Relaxed structures: amorphous Al46Hf21Lu18Zr15 oxide

A learned potential made each cell by melting and quenching, and DFT then relaxed it at 0 K.

A cell of the glass, with its volume free (Al17Hf8Lu7O64Zr6), relaxed in r2SCAN+rVV10:
102
Lattice="10.8156 0 0 0 10.8156 0 0 0 10.8156" pbc="T T T"
Al 9.087 1 0.423
Lu 2.2 4.818 0.455
Al 0.144 7.15 0.6
O 0.501 8.856 0.578
O 2.963 2.769 0.795
Al 7.232 3.153 0.776
O 2.453 0.244 0.899
O 9.176 7.351 0.888
O 10.6 0.651 1.232
O 5.63 3.659 1.154
O 8.313 4.459 1.296
Lu 2.645 8.938 1.315
O 7.896 1.705 1.515
O 4.361 7.375 1.485
O 0.474 3.578 1.578
O 1.401 6.623 1.782
Hf 1.424 1.768 1.86
Al 8.336 6.157 1.887
Al 10.592 9.823 1.857
Al 9.755 4.008 2.358
O 6.972 7.078 2.438
O 3.219 4.913 2.508
Hf 4.415 3.245 2.599
O 8.994 9.902 2.604
O 6.419 10.031 2.649
O 9.622 5.662 2.951
Zr 5.04 6.595 3.149
O 0.817 9.312 3.191
O 2.837 2.099 3.306
Al 1.962 5.846 3.313
Al 7.593 8.756 3.256
O 3.468 9.511 3.271
Lu 7.557 1.018 3.545
O 5.435 1.735 3.517
O 0.6 1.31 3.739
O 9.278 3.021 3.698
Al 5.103 9.819 3.752
O 5.428 4.701 3.952
O 8.945 7.82 4.085
O 3.126 6.884 4.241
O 5.675 8.177 4.347
O 0.787 5.294 4.432
Hf 2.185 8.822 4.713
Lu 9.891 9.71 4.713
Al 2.119 1.492 4.809
Al 10.366 2.241 4.806
O 7.683 9.861 4.844
Zr 9.938 6.293 4.955
O 9.172 1.04 5.277
Al 5.123 1.495 5.297
O 5.202 10.567 5.358
O 1.942 10.653 5.476
O 6.619 2.356 5.644
O 0.36 8.136 5.583
O 8.349 5.26 5.686
O 3.543 2.117 5.817
Zr 6.552 4.348 5.817
O 0.988 2.355 6.039
O 3.421 8.41 6.297
Zr 6.537 8.866 6.255
Zr 3.95 6.392 6.539
O 6.056 6.63 6.471
O 2.28 5.348 6.771
O 8.34 8.141 6.808
O 4.639 4.385 6.926
Al 8.783 0.765 6.977
O 10.051 10.302 7.066
Hf 2.662 3.496 7.173
O 10.386 6.317 7.271
Lu 1.23 0.285 7.481
Hf 10.336 8.328 7.625
O 7.356 0.098 7.667
O 7.132 4.106 7.75
O 9.423 2.201 7.803
Lu 7.954 6.224 7.952
O 5.513 9.192 8.07
O 3.237 0.171 8.249
O 1.337 9.02 8.178
Hf 3.399 8.997 8.27
O 3.978 6.995 8.427
O 0.965 3.856 8.578
Al 0.03 5.348 8.678
O 3.544 2.942 8.893
Al 8.319 3.27 8.851
O 9.251 4.751 9.041
Al 10.745 2.512 9.071
Lu 5.368 4.152 9.213
O 9.234 7.857 9.205
O 1.15 1.33 9.325
Hf 6.511 10.367 9.411
O 6.469 6.047 9.537
O 6.981 2.833 9.892
Zr 3.261 1.23 10.056
O 0.7 6.11 10.118
O 5.168 0.691 10.204
O 9.476 2.399 10.252
Hf 4.977 7.155 10.301
O 3.664 8.819 10.252
O 4.018 5.396 10.446
O 6.655 8.569 10.446
O 8.457 10.356 10.428
Al 8.413 8.533 10.576

A cell of the glass, with its volume free (Al17Hf8Lu7O62Zr5), relaxed in r2SCAN+rVV10:
99
Lattice="10.7765 0 0 0 10.7765 0 0 0 10.7765" pbc="T T T"
O 4.27 2.069 0.178
Lu 9.308 2.635 0.161
O 8.037 4.477 0.285
O 5.637 7.23 0.392
O 1.029 8.723 0.35
O 5.055 10.043 0.646
O 2.515 0.196 0.676
O 7.153 1.885 0.678
Al 4.769 5.768 0.686
O 3.132 6.319 0.797
Lu 3.317 8.486 0.846
Lu 1.304 5.228 1.146
Al 4.147 0.645 1.237
Zr 0.347 10.635 1.344
O 5.533 4.35 1.45
O 9.521 1.139 1.702
O 10.377 3.662 1.74
O 7.252 10.399 1.928
O 10.428 6.404 1.997
Al 7.846 1.262 2.343
Lu 8.787 5.09 2.328
O 4.618 8.342 2.584
Al 5.78 9.67 2.606
O 1.224 1.085 2.822
O 2.167 7.712 2.76
O 4.673 0.405 2.948
O 1.756 4.023 2.95
O 10.342 9.606 2.889
Al 0.503 2.749 2.981
O 7.62 3.119 2.956
O 6.961 5.998 3.163
Zr 0.239 7.764 3.283
Hf 5.885 4.239 3.473
O 4.126 5.497 3.541
Al 3.7 7.237 3.545
O 4.371 2.889 3.783
O 6.745 8.946 4.021
O 8.025 0.954 4.117
Al 3.063 4.077 4.07
Al 7.313 7.303 4.25
Al 3.886 1.169 4.411
O 9.061 7.698 4.359
O 10.515 2.189 4.493
O 9.318 4.776 4.497
Al 1.094 0.73 4.654
Zr 8.663 9.907 4.701
O 2.732 10.493 4.828
Hf 8.608 2.838 4.914
O 2.327 2.076 5.039
O 0.642 6.993 5.072
O 3.68 7.704 5.193
O 6.695 3.956 5.331
O 10.751 10.241 5.501
O 2.916 4.499 5.756
O 7.249 6.682 5.901
Al 3.284 9.239 5.936
O 4.666 1.386 6.043
Hf 9.668 6.187 5.979
Lu 2.263 6.471 6.424
O 7.98 9.572 6.426
O 8.382 2.052 6.643
Hf 3.234 2.735 6.784
O 0.431 5.219 6.906
O 1.976 8.647 6.933
Al 0.296 9.12 6.891
O 4.702 9.621 6.953
Hf 6.562 5.005 7.055
Lu 6.396 8.289 7.193
O 8.627 5.045 7.301
O 4.975 6.401 7.302
O 10.103 7.704 7.506
Al 4.886 0.476 7.564
O 4.723 3.839 7.61
Al 7.598 1.948 8.131
O 1.709 2.748 8.091
O 3.463 1.111 8.368
Al 4.18 5.335 8.433
O 0.143 9.898 8.443
O 2.532 5.783 8.485
O 6.204 0.965 8.602
Hf 0.924 4.509 8.685
O 7.011 6.296 8.734
O 7.111 3.554 8.767
O 9.948 3.691 9.215
O 6.743 8.944 9.191
O 8.651 1.174 9.297
Al 10.076 0.242 9.372
Hf 8.751 5.334 9.366
Zr 10.4 8.14 9.764
Hf 2.384 1.822 9.943
O 4.849 4.898 9.948
O 0.033 6.035 9.879
Al 6.909 7.455 10.052
O 0.408 1.222 10.323
O 8.643 7.239 10.4
Zr 5.961 3.255 10.536
O 1.86 3.686 10.492
Lu 7.111 10.57 10.497
O 9.467 9.855 10.594

A cell of the glass, with its volume free (Al18Hf8Lu6O64Zr6), relaxed in r2SCAN+rVV10:
102
Lattice="10.5427 0 0 0 10.5427 0 0 0 10.5427" pbc="T T T"
O 7.522 6.691 0.053
Zr 9.765 0.392 0.211
O 7.067 4.109 0.367
Al 3.507 6.646 0.546
Lu 0.288 7.705 0.51
Hf 7.332 8.753 0.478
O 1.374 3.241 0.686
O 5.493 9.601 0.943
Al 5.825 0.898 1.031
O 9.222 9.061 0.952
Zr 3.088 9.876 1.039
O 3.946 1.166 1.134
Al 2.915 3.925 1.065
O 7.625 0.488 1.218
Al 7.879 5.391 1.235
O 5.01 5.788 1.346
O 9.593 5.23 1.497
O 2.376 5.602 1.453
O 1.154 9.966 1.588
O 3.514 8.014 1.681
Zr 10.238 3.432 1.886
O 9.788 1.258 2.236
O 7.439 8.254 2.529
O 3.771 3.459 2.593
O 0.073 7.568 2.686
Al 7.869 1.399 2.762
O 5.865 1.476 2.779
O 8.352 3.111 2.82
O 7.174 5.526 2.864
Al 3.964 1.504 2.998
Lu 5.41 8.652 3.072
O 2.066 1.829 3.244
O 3.652 10.169 3.208
Hf 5.098 5.113 3.251
Lu 1.597 6.252 3.332
Al 9.036 8.13 3.325
Hf 0.692 0.406 3.376
O 0.868 4.209 3.441
Al 7.785 4.29 3.943
Al 2.454 3.493 3.993
O 9.601 9.658 4.137
O 5.005 6.88 4.17
O 6.154 3.793 4.423
O 3.275 5.126 4.386
O 7.699 1.011 4.523
O 9.128 7.206 4.823
O 4.023 1.877 4.891
O 2.434 7.621 4.874
O 1.514 10.066 4.94
O 10.139 1.599 5.036
O 5.485 9.748 4.954
Hf 3.396 9.489 5.235
O 8.848 4.522 5.28
Hf 6.073 1.889 5.356
Al 8.981 0.175 5.487
O 1.935 3.256 5.65
Al 3.871 6.478 5.641
Lu 0.353 8.373 5.649
Zr 10.468 3.308 6.07
Al 9.146 6.104 6.176
Al 2.822 1.947 6.423
O 0.333 5.542 6.396
O 5.003 5.275 6.508
O 4.432 8.102 6.452
O 7.859 9.676 6.574
Al 6.078 9.55 6.69
O 7.01 3.023 6.794
O 3.103 0.189 6.884
O 10.197 10.158 6.853
O 5.815 0.772 6.96
Al 6.544 4.693 7.087
O 2.953 6.259 7.315
O 7.84 5.863 7.446
O 9.721 7.506 7.389
O 1.223 1.858 7.485
O 1.766 8.422 7.469
O 3.828 2.669 7.682
O 9.63 3.339 7.916
Hf 0.991 6.464 8.126
Al 8.947 9.566 8.079
Hf 3.823 4.591 8.206
Zr 1.293 10.396 8.182
Hf 3.738 8.051 8.4
O 5.383 9.256 8.367
Lu 4.603 0.795 8.669
O 5.92 4.39 8.702
O 1.739 4.557 8.698
Al 8.491 6.843 8.854
O 8.648 0.579 9.047
Lu 7.668 2.676 9.136
O 7.915 8.505 9.057
Zr 0.615 2.939 9.247
O 10.496 9.323 9.356
O 4.561 6.516 9.544
O 3.073 9.824 9.477
O 10.058 6.322 9.568
O 1.021 1.025 9.869
O 2.175 7.289 9.887
O 6.02 1.578 9.965
O 3.991 4.063 10.251
Al 5.604 4.968 10.36
O 9.502 2.628 10.522

A cell of the glass, with its volume free (Al17Hf8Lu7O62Zr5), relaxed in r2SCAN+rVV10:
99
Lattice="10.6329 0 0 0 10.6329 0 0 0 10.6329" pbc="T T T"
Zr 8.347 7.313 0.088
O 8.555 2.569 0.209
O 2.304 9.696 0.197
Al 9.422 4.073 0.306
O 5.39 10.071 0.41
O 4.636 4.999 0.711
O 8.281 5.416 0.699
O 1.729 3.266 0.798
Zr 7.248 1.03 1.043
Hf 2.506 7.734 0.968
O 9.674 8.59 0.981
Lu 3.951 2.97 1.115
O 6.585 7.53 1.153
O 0.175 0.352 1.466
O 3.294 0.77 1.683
O 5.896 2.334 1.821
Al 5.713 9.058 1.844
O 10.14 4.453 1.865
O 4.284 7.649 1.908
O 1.883 6.133 1.969
Al 1.797 10.432 2.025
Hf 5.648 5.909 2.052
O 7.405 9.795 2.074
Al 8.761 5.37 2.601
Al 8.84 8.876 2.58
Hf 1.391 4.281 2.728
O 1.92 8.777 2.651
O 8.255 1.865 2.767
O 7.097 4.643 2.817
O 3.17 3.283 3.04
O 8.633 7.162 3.087
Hf 10.12 1.207 3.286
Al 6.859 2.934 3.312
O 5.053 9.861 3.28
O 4.554 5.49 3.625
O 1.533 0.668 3.773
Lu 3.734 0.976 3.835
Lu 2.944 7.107 3.824
O 9.562 9.913 3.764
O 0.292 3.024 3.976
O 5.301 2.48 4.281
O 9.285 5.109 4.282
Al 4.071 3.89 4.517
O 2.018 5.278 4.518
Al 5.576 9.414 4.934
O 7.443 2.96 5.136
O 4.307 8.015 5.111
O 6.845 0.077 5.211
O 6.891 8.092 5.191
O 9.699 1.496 5.319
Hf 8.454 6.716 5.317
O 2.899 2.701 5.469
Al 6.263 1.639 5.589
Zr 9.377 3.601 5.631
O 4.244 10.582 5.721
O 6.911 5.61 5.824
Zr 1.218 1.619 5.905
Lu 8.898 10.14 5.858
O 4.606 4.601 6.112
Hf 5.401 6.9 6.424
Lu 2.353 4.693 6.601
O 9.342 8.083 6.55
O 0.36 10.457 6.565
O 0.491 3.358 6.815
O 9.307 5.373 6.766
O 5.64 2.095 7.108
Hf 6.366 4.104 7.248
O 3.535 6.536 7.313
Al 3.976 9.826 7.285
O 5.397 8.731 7.427
O 8.205 3.201 7.635
O 1.02 6.273 7.603
O 8.132 0.214 7.742
O 2.408 9.136 7.787
O 2.021 1.269 7.851
Al 2.247 7.409 8.119
Al 10.312 5.293 8.207
O 6.036 5.944 8.179
Al 1.053 10.369 8.16
Al 9.523 8.033 8.275
O 4.475 0.096 8.726
O 2.592 4.122 8.695
Al 5.021 1.894 8.774
Zr 8.684 1.727 8.935
Lu 6.581 9.894 8.926
O 5.311 3.636 8.961
O 7.901 8.233 9.028
O 0.018 9.153 9.077
Lu 4.25 5.45 9.252
O 9.68 6.554 9.28
O 0.078 0.999 9.412
O 10.389 3.941 9.43
Hf 1.575 2.664 9.476
O 6.567 1.412 9.636
O 2.75 7.051 9.764
O 3.548 1.841 9.977
O 8.474 10.618 10.356
Al 3.762 0.108 10.586
Al 10.172 10.155 10.585

A cell of the glass, with its volume free (Al17Hf7Lu7O62Zr6), relaxed in r2SCAN+rVV10:
99
Lattice="10.7143 0 0 0 10.7143 0 0 0 10.7143" pbc="T T T"
O 9.211 0.673 0.405
O 10.189 6.15 0.476
O 1.919 6.517 0.6
Al 2.781 10.472 0.586
O 8.987 8.756 0.748
O 5.323 6.711 0.829
Al 8.704 7.017 0.823
Al 5.27 8.424 0.885
O 3.589 8.943 0.961
O 0.489 1.718 1.083
Al 6.567 5.355 1.132
Hf 10.563 10.052 1.129
O 1.79 4.121 1.281
Lu 3.724 5.152 1.253
O 7.259 3.431 1.648
Al 0.576 5.322 1.616
Zr 9.021 2.43 1.664
Al 2.503 7.754 1.678
O 5.667 1.262 1.824
O 3.987 2.976 1.81
O 1.105 8.693 2.057
O 7.696 6.6 2.183
O 2.477 0.349 2.275
Zr 1.963 2.393 2.284
O 6.269 9.108 2.263
O 10.044 4.067 2.378
Al 5.697 2.986 2.597
O 5.52 4.837 2.614
O 3.319 6.716 2.82
Al 6.337 0.087 2.899
O 8.011 0.732 2.88
O 10.533 10.683 3.073
O 0.909 5.936 3.251
Al 7.113 7.839 3.292
Hf 1.59 9.834 3.843
Al 9.03 10.467 3.903
O 8.545 8.71 4.007
O 1.174 2.749 4.062
O 3.309 8.918 4.223
O 5.756 2.927 4.352
Hf 10.666 4.495 4.362
O 6.152 7.111 4.51
O 5.933 0.048 4.62
Zr 5.479 5.268 4.66
Zr 2.369 6.786 4.655
O 0.657 8.165 4.709
O 9.248 5.953 5.001
Al 9.701 7.67 5.037
O 3.655 5.381 5.203
O 9.502 3.159 5.27
O 9.316 0.298 5.489
Al 5.714 1.613 5.511
O 1.664 10.607 5.645
O 1.082 5.276 5.93
Lu 0.255 1.633 6.042
Zr 4.051 9.781 6.011
O 4.211 1.112 6.259
O 6.287 4.748 6.413
Lu 8.367 4.437 6.514
O 2.962 7.836 6.497
O 9.513 8.492 6.594
O 2.081 2.633 6.738
O 6.917 1.603 6.787
Lu 7.852 10.225 6.764
O 5.763 9.359 7.039
Hf 1.498 4.276 7.701
Lu 1.221 9.263 7.721
O 8.788 6.02 7.901
O 3.195 10.134 7.868
O 0.689 0.635 8.031
O 10.229 3.27 7.991
Al 3.397 6.938 7.972
Zr 3.083 1.463 8.079
O 3.252 5.184 8.126
Al 9.141 7.694 8.086
Al 7.419 1.969 8.438
O 5.119 6.946 8.375
O 8.638 0.637 8.473
O 7.602 3.719 8.547
Lu 5.461 4.715 8.45
Al 5.961 8.437 8.529
O 7.74 8.646 8.538
O 4.662 2.668 8.659
O 2.231 7.714 8.985
O 0.489 5.409 9.07
O 10.461 8.09 9.14
O 1.782 2.747 9.308
Hf 9.263 4.801 9.48
Hf 0.082 1.778 9.595
O 6.661 1.364 9.921
Al 0.919 6.921 9.866
O 5.826 9.176 10.131
Lu 7.758 10.203 10.162
O 3.59 0.91 10.298
O 1.224 10.287 10.442
O 9.429 3.124 10.523
O 7.773 5.841 10.512
Hf 5.037 2.211 10.674
O 5.372 4.297 10.655

A cell of the glass, with its volume free (Al17Hf8Lu7O64Zr6), relaxed in r2SCAN+rVV10:
102
Lattice="10.7098 0 0 0 10.7098 0 0 0 10.7098" pbc="T T T"
O 10.239 3.666 0.162
O 2.334 4.142 0.156
Zr 3.526 8.279 0.309
Al 9.865 10.681 0.283
O 10.656 9.021 0.416
O 5.438 2.218 0.563
O 7.762 8.064 0.626
O 5.905 5.132 0.844
Al 4.472 0.608 0.88
O 3.009 1.685 0.978
O 0.556 0.956 1.062
Al 9.135 4.46 1.204
Hf 4.023 3.55 1.361
O 1.874 7.395 1.472
O 3.178 9.927 1.586
O 3.674 5.565 1.884
O 5.009 8.068 1.881
O 8.95 10.533 1.916
Al 1.993 0.506 2.041
Al 0.633 8.532 1.97
O 8.135 3.411 2.142
Hf 1.626 5.303 2.075
O 5.398 0.312 2.361
Hf 5.453 6.238 2.462
Zr 8.121 8.553 2.514
O 10.211 4.898 2.599
O 2.349 3.551 2.655
O 9.978 7.698 2.726
O 0.83 10.037 2.911
Al 4.907 9.467 3.049
Lu 6.664 2.01 3.07
O 4.972 3.267 3.102
Al 9.979 0.158 3.427
O 7.317 6.649 3.377
O 2.611 1 3.637
Al 9.172 3.607 3.641
O 6.535 9.105 3.75
O 9.928 1.952 3.785
O 1.798 5.884 3.912
O 3.711 9.06 4.302
O 4.905 6.358 4.449
O 8.946 9.723 4.377
Lu 3.25 2.823 4.498
Lu 10.521 6.472 4.492
O 7.679 3.227 4.622
O 1.07 8.453 4.944
Al 6.509 6.827 4.996
Hf 2.271 10.272 5.018
O 6.489 0.668 5.062
O 9.828 4.445 5.157
Lu 2.978 7.152 5.215
O 0.286 0.277 5.279
Al 7.351 9.793 5.293
Al 10.697 1.983 5.409
O 1.438 2.909 5.553
O 9.356 7.477 5.947
O 4.727 3.274 6.088
O 6.879 8.188 6.1
O 3.526 0.77 6.178
O 7.237 5.688 6.176
Zr 10.324 9.228 6.273
Hf 8.187 3.856 6.447
O 1.207 6.384 6.445
Hf 5.5 1.394 6.641
O 9.753 2.359 6.846
Lu 0.721 4.395 6.84
O 8.475 10.237 6.851
Al 8.037 7.061 6.998
O 1.772 9.689 7.043
O 3.686 7.574 7.21
O 7.262 2.283 7.306
Al 4.432 3.941 7.691
O 5.354 10.413 7.743
O 9.293 4.989 7.834
O 2.877 4.698 7.88
Zr 8.707 0.99 8.243
Lu 1.62 7.688 8.175
O 10.323 8.471 8.185
Zr 3.276 10.559 8.271
O 5.405 5.304 8.374
O 4.907 2.478 8.549
Al 4.364 6.712 8.532
O 7.774 7.324 8.707
O 0.762 3.817 8.861
O 2.305 1.36 8.975
Al 2.008 5.086 9.423
Lu 6.551 9.451 9.389
O 7.142 0.951 9.517
Al 10.013 4.779 9.454
O 2.497 9.147 9.535
O 10.179 1.18 9.602
O 7.288 3.845 9.621
O 0.444 6.232 9.558
Al 6.253 2.434 9.706
O 2.997 6.565 9.677
O 8.734 9.824 9.723
O 5.314 7.565 9.774
Hf 6.816 5.728 9.898
Hf 9.451 7.876 9.934
Zr 1.171 2.273 10.323
O 4.725 10.17 10.289
O 8.831 5.751 10.646
